Relaxed structures: amorphous In52Al24Sn24 oxide

A learned potential made each cell by melting and quenching, and DFT then relaxed it at 0 K.

A cell of the glass, with its volume free (Al9In19O60Sn9), relaxed in r2SCAN+rVV10:
97
Lattice="10.6354 0 0 0 10.6354 0 0 0 10.6354" pbc="T T T"
O 0.954 6.844 0.028
O 1.166 2.23 0.051
In 5.592 5.89 0.146
Al 7.433 0.999 0.273
O 10.287 4.33 0.371
O 6.246 2.123 0.765
In 2.28 0.251 0.889
O 2.593 4.681 0.937
O 8.336 6.425 1.004
O 6.152 8.111 1.028
Sn 8.153 8.495 1.25
Sn 2.556 6.962 1.34
Sn 10.261 6.176 1.41
In 10.218 2.339 1.613
O 4.761 10.389 1.554
O 7.97 10.512 1.642
O 3.412 2.029 1.814
O 2.229 8.925 1.821
Al 5.083 1.475 1.857
O 10.057 8.258 1.908
O 6.138 5.23 2.044
Al 2.75 3.574 2.297
O 0.74 0.582 2.609
Al 7.721 5.867 2.652
O 1.211 6.182 2.669
O 4.016 6.94 2.684
O 1.071 3.201 2.883
In 5 8.755 2.862
O 8.637 2.292 2.998
O 9.402 5.171 2.991
O 7.706 7.646 3.097
In 0.718 9.069 3.328
O 5.902 1.626 3.466
Sn 7.908 0.562 3.635
O 3.484 4.285 3.728
In 5.038 5.685 3.981
O 6.484 9.861 4.121
In 0.492 4.923 4.222
In 7.075 3.202 4.344
O 7.153 5.306 4.283
O 3.677 9.517 4.262
Sn 1.309 1.496 4.383
O 9.156 9.817 4.605
O 3.307 1.652 4.828
O 5.755 7.504 4.875
O 1.048 7.618 4.908
Sn 7.661 8.373 4.954
In 4.89 0.352 5.14
O 1.163 10.245 5.227
O 1.599 3.33 5.285
Al 3.562 3.368 5.286
O 7.587 1.438 5.541
O 10.229 1.575 5.475
O 5.345 3.847 5.464
O 8.982 6.926 5.531
O 8.69 3.903 5.748
Al 8.019 5.486 5.829
In 2.702 8.507 5.828
Al 10.148 10.465 6.103
O 0.584 5.292 6.281
Al 8.94 2.37 6.622
O 3.705 6.667 6.552
Sn 0.066 7.18 6.661
O 7.175 9.035 6.828
In 5.411 7.755 6.956
O 4.117 9.597 6.957
O 5.222 1.382 7.1
O 3.385 3.602 7.052
O 6.947 6.031 7.1
O 10.237 9.06 7.195
Sn 1.334 3.583 7.272
O 9.188 0.7 7.51
In 7.076 0.432 7.648
In 5.553 3.741 7.631
O 1.586 1.541 7.735
O 1.663 7.664 7.937
In 3.434 0.706 7.962
O 7.457 2.77 7.964
O 10.095 3.102 7.997
O 9.69 6.537 8.331
In 3.091 6.172 8.55
Sn 7.823 7.036 8.748
O 1.668 4.644 8.918
O 5.943 7.74 8.998
In 10.607 1.162 9.103
O 4.701 4.905 9.123
In 0.192 8.388 9.379
In 8.685 3.789 9.469
O 7.347 5.29 9.649
O 6.746 10.616 9.644
O 3.514 10.536 9.818
O 8.708 8.495 9.914
O 0.641 10.212 10.198
In 5.13 9.317 10.271
O 3.797 7.182 10.402
O 8.958 1.866 10.487
Al 1.367 4.005 10.489

A cell of the glass, with its volume free (Al9In19O60Sn9), relaxed in r2SCAN+rVV10:
97
Lattice="10.6229 0 0 0 10.6229 0 0 0 10.6229" pbc="T T T"
O 9.959 8.063 0.047
Sn 2.967 9.965 0.348
In 1.036 4.888 0.458
O 7.355 8.342 0.754
In 0.092 1.689 0.906
In 4.991 4.136 0.907
O 3.469 5.492 0.878
O 6.975 3.664 0.956
O 6.777 0.835 1.22
O 9.303 10.47 1.198
O 1.346 0.103 1.27
Sn 8.461 6.744 1.37
O 2.544 8.268 1.385
O 1.387 3.218 1.517
O 9.618 5.034 1.665
In 0.464 8.742 1.791
In 5.658 8.976 1.882
O 1.112 6.345 2.135
O 4.127 2.765 2.198
O 4.01 10.413 2.248
Al 8.209 0.538 2.465
O 9.345 2.038 2.515
Sn 3.051 6.618 2.614
In 8.147 3.821 2.691
In 5.394 1.261 2.847
Al 2.539 3.222 2.828
O 9.508 7.718 2.771
O 7.387 5.857 2.89
O 5.005 7.282 2.908
O 6.769 10.174 3.298
O 2.753 4.757 3.607
In 10.397 5.896 3.643
O 1.143 9.326 3.638
O 6.958 2.446 3.689
In 2.566 0.188 3.775
O 1.699 2.031 3.823
O 9.058 0.015 4.095
O 9.493 4.075 4.535
O 5.343 4.672 4.512
Sn 6.235 6.505 4.453
In 10.311 1.985 4.595
O 2.604 7.078 4.591
O 4.662 1.742 4.925
Al 5.832 3.048 4.909
Al 7.559 9.89 4.904
O 7.354 8.136 4.972
O 3.876 9.995 5.112
Sn 10.59 9.34 5.174
O 10.201 7.183 5.362
In 3.467 5.132 5.65
O 0.622 0.517 5.784
O 7.731 5.823 5.852
O 4.976 6.984 5.926
O 6.631 0.144 6.141
Sn 3.4 8.267 6.061
Al 4.837 0.455 6.312
O 1.5 4.447 6.311
O 8.913 9.524 6.345
O 6.761 3.02 6.37
Sn 8.467 4.087 6.471
O 1.448 8.839 6.536
Sn 8.52 7.534 6.614
O 9.452 2.296 6.689
In 0.788 6.288 6.967
O 2.808 6.731 7.344
O 4.365 4.284 7.378
O 4.305 9.556 7.44
In 8.146 0.75 7.542
O 4.75 1.632 7.736
O 9.815 4.853 7.728
Al 5.777 3.253 7.936
In 1.032 10.45 7.853
In 0.664 3.3 7.964
O 10.126 7.631 7.986
O 1.891 1.63 8.116
O 7.315 7.609 8.177
O 7.076 4.58 8.264
In 5.494 8.593 8.746
O 7.244 2.149 8.863
Al 3.38 2.31 8.903
O 9.712 10.614 8.868
In 3.45 5.528 8.958
Al 6.857 6.132 9.005
O 7.019 10.128 9.094
O 2.323 3.791 9.336
O 5.214 6.573 9.399
Al 0.553 7.801 9.401
O 1.676 9.191 9.459
O 4.931 3.206 9.647
O 1.317 6.249 9.566
In 8.253 3.737 9.918
In 5.784 1.07 10.021
O 10.211 3.075 9.996
O 3.645 1.048 10.174
Sn 8.589 9.555 10.215
O 8.028 5.866 10.269
O 4.849 9.33 10.581

A cell of the glass, with its volume free (Al9In21O63Sn9), relaxed in r2SCAN+rVV10:
102
Lattice="10.7994 0 0 0 10.7994 0 0 0 10.7994" pbc="T T T"
Sn 10.343 0.129 0.314
Al 6.756 6.12 0.506
Al 1.254 5.241 0.586
O 0.964 9.404 0.617
In 4.483 3.856 0.666
Sn 9.214 3.36 0.961
O 2.405 3.854 1.049
O 5.032 6.05 0.999
O 2.169 6.677 1.014
O 7.324 7.714 0.998
O 3.291 0.71 1.098
In 9.387 7.711 1.164
O 7.761 4.95 1.389
O 9.084 9.802 1.414
O 10.643 4.66 1.622
O 6.266 10.779 1.562
O 10.512 1.708 1.833
In 1.835 2.039 1.816
O 3.784 8.676 1.786
O 8.109 2.594 2.461
O 5.236 3.358 2.508
In 1.776 8.467 2.473
Sn 7.402 9.468 2.506
O 10.752 7.467 2.652
In 4.453 10.628 2.685
In 4.604 7.099 2.893
Sn 6.966 4.199 3.109
O 5.785 8.843 3.543
O 2.768 1.698 3.643
In 10.4 5.698 3.633
O 8.374 7.977 3.553
O 0.693 10.091 3.556
In 9.454 1.492 3.729
O 6.08 5.958 3.795
O 2.74 6.975 3.851
O 8.321 10.567 4.05
O 8.688 4.693 4.16
O 3.15 9.906 4.162
O 5.523 0.844 4.387
Al 1.859 0.386 4.524
In 4.478 2.608 4.533
O 1.062 4.512 4.507
In 9.973 9.026 4.519
Al 2.445 5.537 4.842
O 0.367 1.476 4.89
O 3.884 4.587 4.899
In 6.928 7.742 5.038
O 6.304 3.783 5.064
O 10.402 7.079 5.267
O 8.505 2.159 5.515
Al 5.37 5.387 5.524
In 7.057 0.547 5.794
O 4.962 7.189 5.762
In 3.559 8.687 5.789
Sn 8.13 4.073 6.012
In 0.668 3.124 6.116
O 1.556 8.966 6.226
O 2.369 0.774 6.251
O 7.192 5.948 6.261
O 2.186 6.342 6.391
Al 0.791 7.419 6.465
O 7.076 9.241 6.468
O 9.798 9.716 6.579
O 4.975 2.025 6.906
O 9.855 4.33 7.05
Al 3.738 0.831 7.33
O 2.269 3.636 7.291
O 4.449 10.005 7.275
In 0.696 10.678 7.289
O 5.033 5.085 7.363
O 7.903 0.66 7.808
O 7.345 3.511 7.804
O 0.145 1.847 7.913
O 0.089 7.3 8.025
Sn 6.514 6.422 8.136
Sn 8.38 9.422 8.054
In 2.844 5.479 8.185
Sn 5.425 3.31 8.4
In 8.977 2.303 8.485
O 8.254 7.364 8.468
In 9.93 5.629 8.826
O 5.118 7.584 8.849
Al 5.126 9.33 8.757
O 3.303 1.305 8.973
O 1.713 9.985 8.959
In 1.75 2.786 9.152
O 2.525 7.293 9.156
O 6.741 9.762 9.343
O 3.87 4.084 9.483
O 9.877 9.676 9.48
O 1.127 4.772 9.617
Sn 0.822 8.3 9.624
O 6.677 5.341 9.751
O 9.335 3.891 9.861
O 4.088 9.687 10.102
Al 2.761 0.097 10.232
O 5.872 2.489 10.207
In 6.769 0.668 10.51
O 1.169 1.265 10.553
O 8.795 1.433 10.568
O 10.51 6.796 10.551
In 3.804 7.611 10.748

A cell of the glass, with its volume free (Al9In19O60Sn9), relaxed in r2SCAN+rVV10:
97
Lattice="10.6631 0 0 0 10.6631 0 0 0 10.6631" pbc="T T T"
O 5.408 5.935 0.328
O 8.17 7.987 0.547
Sn 1.809 9.042 0.826
O 0.511 7.364 0.876
Al 4.998 10.527 1.05
O 3.218 0.019 1.096
Al 6.411 4.728 1.14
In 7.358 1.825 1.214
Sn 9.365 6.447 1.212
Sn 2.628 2.052 1.261
O 5.651 8.885 1.331
O 0.248 10.059 1.382
O 8.4 10.642 1.497
O 2.87 7.748 1.844
O 3.03 4.827 1.928
O 7.752 5.504 1.937
O 5.71 0.84 2.313
O 10.389 5.047 2.274
O 8.902 2.506 2.43
In 1.493 6.109 2.362
In 7.607 9.023 2.403
O 5.797 3.803 2.455
O 1.17 1.922 2.702
In 10.081 0.763 2.799
O 3.61 2.34 3.006
O 9.098 7.714 3.01
In 4.524 8.074 2.954
In 8.806 4.251 3.498
Sn 4.276 4.378 3.525
Al 4.711 1.143 3.823
O 4.739 6.317 3.932
O 4.222 9.933 3.999
O 6.409 8.602 4.071
Al 1.893 2.33 4.273
O 1.123 6.858 4.312
O 2.308 4.124 4.384
O 0.878 9.959 4.484
O 9.089 0.124 4.561
O 7.307 4.964 4.684
In 10.185 8.253 4.658
O 6.077 0.84 4.951
In 6.788 6.834 5.052
O 3.185 1.356 5.164
O 4.968 3.438 5.212
O 10.191 4.551 5.225
Al 5.76 9.795 5.247
O 0.455 1.97 5.364
O 7.961 2.667 5.45
Al 7.799 0.886 5.614
Sn 1.296 5.408 5.645
In 2.728 9.809 5.57
Al 10.641 0.232 5.884
O 8.625 7.308 5.972
Sn 6.546 4.101 6.356
O 7.217 9.899 6.382
Sn 9.708 3.092 6.529
O 2.449 7.823 6.524
O 4.659 9.365 6.548
O 5.632 6.062 6.58
O 10.17 9.226 6.573
In 3.666 2.704 6.734
O 1.482 0.022 7.013
O 9.209 1.099 6.966
O 2.355 4.307 6.996
O 8.234 4.248 7.491
O 0.474 6.089 7.482
Sn 8.429 8.675 7.502
In 4.226 7.244 7.563
O 5.186 3.735 7.886
In 0.991 8.309 7.944
O 6.811 1.498 8.09
O 0.162 3.471 8.182
O 3.861 1.285 8.322
In 9.078 5.93 8.345
In 5.621 10.344 8.263
O 7.359 7.174 8.413
Al 1.508 4.922 8.466
Al 8.577 0.947 8.703
O 2.952 6.129 8.84
In 1.648 0.689 8.926
O 9.847 7.966 8.929
O 7.809 9.94 9
O 10.24 0.138 9.066
O 4.913 8.556 9.093
Sn 5.438 2.428 9.376
O 1.988 9.298 9.542
O 8.747 1.973 10.146
O 1.404 4.608 10.199
In 6.347 7.619 10.202
O 5.7 0.615 10.32
In 10.309 3.341 10.305
O 9.27 5.213 10.263
In 9.47 9.573 10.515
O 1.223 1.86 10.564
O 3.884 3.009 10.622
In 3.481 5.128 10.571
O 6.631 3.41 10.653

A cell of the glass, with its volume free (Al9In19O60Sn9), relaxed in r2SCAN+rVV10:
97
Lattice="10.7276 0 0 0 10.7276 0 0 0 10.7276" pbc="T T T"
O 7.401 5.184 0.14
O 9.12 8.524 0.123
O 4.426 10.616 0.176
Sn 0.288 1.111 0.291
O 0.482 3.173 0.345
O 1.444 9.391 0.739
O 5.719 2.888 0.783
In 6.601 6.986 0.849
O 5.058 5.474 1.114
Sn 7.379 1.841 1.239
O 9.296 0.996 1.341
O 4.74 8.032 1.379
In 8.401 9.876 1.503
Sn 3.367 6.604 1.693
O 10.339 6.644 1.719
O 1.878 5.101 1.826
O 3.338 2.647 1.99
O 1.003 0.899 2.227
O 7.589 8.059 2.299
O 6.762 0.273 2.53
In 1.239 3.008 2.464
In 5.192 9.659 2.47
In 5.081 3.995 2.748
Al 9.255 7.606 2.71
O 10.024 9.195 2.796
Sn 1.27 9.659 2.814
Al 0.501 5.675 2.915
O 1.929 7.596 2.921
O 3.246 10.236 2.875
O 7.643 2.757 2.965
O 10.28 4.17 2.99
O 3.917 5.826 3.534
O 6.549 5.382 3.616
In 3.436 1.326 3.846
O 5.215 2.316 4.015
In 8.5 4.465 4.1
O 9.32 6.591 4.107
O 5.619 8.583 4.338
Al 6.875 1.879 4.385
O 2.005 2.672 4.367
O 1.337 5.467 4.573
Sn 5.299 6.562 4.792
O 1.26 9.209 4.858
Sn 2.039 7.331 4.982
O 6.989 0.343 5.386
O 7.513 3.152 5.416
O 3.762 0.091 5.547
Al 2.077 4.014 5.451
O 3.753 7.434 5.94
In 8.452 7.027 5.994
Sn 5.44 9.839 5.966
O 9.863 0.655 6.104
O 3.681 4.389 6.073
O 9.21 5.076 6.206
O 6.489 6.12 6.307
O 8.956 8.984 6.395
Al 8.262 0.14 6.645
O 0.925 3.487 6.674
In 0.289 9.523 6.747
O 1.099 7.24 6.784
In 7.744 3.878 7.332
O 6.053 8.524 7.258
O 1.281 0.559 7.389
Sn 10.541 1.981 7.458
In 0.143 5.336 7.541
In 3.258 0.618 7.571
O 8.174 1.806 7.623
O 5.282 0.259 7.706
Sn 4.063 4.291 8.03
Al 6.272 6.961 8.041
O 8.09 6.645 8.131
In 2.875 7.325 8.226
O 2.182 5.257 8.327
O 7.882 10.281 8.325
O 9.753 3.697 8.402
O 4.673 6.263 8.416
O 3.613 2.384 8.497
O 6.077 4.08 8.652
O 0.119 8.663 8.724
In 8.745 8.482 8.826
O 3.189 9.294 8.853
O 10.056 0.954 9.279
Al 8.237 1.103 9.27
In 5.776 9.852 9.338
O 6.466 7.932 9.711
O 10.668 5.792 9.761
O 2.104 0.89 10.22
O 3.867 4.172 10.157
O 8.137 2.64 10.287
In 9.283 4.366 10.394
In 1.811 4.818 10.383
Al 2.795 9.982 10.45
Al 5.778 4.386 10.465
O 7.2 0.286 10.575
O 2.421 6.922 10.614
In 3.843 2.051 10.716
In 0.34 7.723 10.675

A cell of the glass, with its volume free (Al9In19O60Sn9), relaxed in r2SCAN+rVV10:
97
Lattice="10.7967 0 0 0 10.7967 0 0 0 10.7967" pbc="T T T"
O 3.863 3.89 0.009
In 0.153 5.136 0.285
O 3.189 1.013 0.641
O 9.553 9.788 0.615
O 4.751 7.947 0.737
O 6.666 3.172 0.854
O 6.045 10.768 0.905
O 9.193 4.284 1.008
In 0.065 8.227 1.115
O 1.323 3.685 1.242
O 7.766 7.385 1.508
In 7.263 5.214 1.622
O 2.044 8.684 1.625
O 8.865 1.77 1.701
Al 3.458 7.704 1.904
O 0.164 6.313 1.999
In 6.346 9.038 1.972
O 3.078 6.023 2.055
In 2.597 10.6 2.135
In 6.653 1.561 2.202
In 4.113 3.993 2.197
In 9.541 10.739 2.511
O 0.716 0.61 2.599
O 5.785 4.883 3.046
O 9.912 8.672 3.033
O 4.258 8.846 3.021
O 4.799 2.069 3.093
In 9.449 3.295 3.119
O 7.55 10.64 3.179
Sn 1.507 5.594 3.283
O 8.246 5.331 3.567
Sn 8.566 7.366 3.615
O 6.671 8.014 3.802
O 7.479 2.771 3.896
O 2.912 4.253 3.963
O 2.806 0.526 4.075
O 0.137 4.384 4.214
O 9.79 1.527 4.374
Al 4.369 1.123 4.526
Al 6.821 4.322 4.498
O 1.702 7.071 4.54
Sn 0.93 1.008 4.624
Sn 5.001 8.451 4.846
O 5.508 10.587 4.913
In 7.77 0.801 5.099
Al 3.839 4.873 5.329
O 4.656 6.45 5.345
O 0.648 9.939 5.272
O 5.37 3.97 5.537
Al 1.69 8.475 5.524
O 8.843 7.442 5.557
O 3.311 9.046 5.834
O 8.807 10.138 6.102
O 4.03 1.513 6.238
O 1.235 2.187 6.209
O 7.972 4.68 6.188
In 0.644 4.298 6.267
O 7.49 2.141 6.641
O 2.623 4.879 6.645
Al 8.757 6.178 6.702
O 5.733 8.37 6.736
Al 10.401 9.714 6.755
O 0.817 8.328 7.046
In 4.355 10.383 7.069
In 5.528 2.534 7.157
In 5.628 6.302 7.241
Al 8.421 3.375 7.406
O 10.35 5.87 7.373
In 7.542 9.104 7.383
O 6.314 0.017 7.634
O 10.144 3.158 7.628
O 0.187 0.25 7.839
O 7.604 6.759 7.94
Al 0.646 1.97 7.97
O 5.08 4.46 8.159
O 9.462 8.913 8.32
O 4.041 6.825 8.592
In 3.025 4.89 8.742
Sn 0.249 7.354 8.676
O 2.031 2.931 8.775
O 7.796 3.644 9.052
O 3.974 10.082 9.093
O 5.357 2.046 9.199
O 6.593 8.762 9.546
O 8.435 0.742 9.557
O 1.413 5.906 9.568
Sn 10.183 10.458 9.647
In 6.339 0.273 9.686
Sn 4.593 8.348 9.651
O 0.795 8.895 9.912
O 0.201 1.646 10.011
Sn 5.849 3.823 9.955
In 7.806 7.148 10.085
O 9.822 6.802 10.25
In 8.879 2.534 10.563
O 6.38 5.686 10.552
Sn 2.105 2.416 10.72
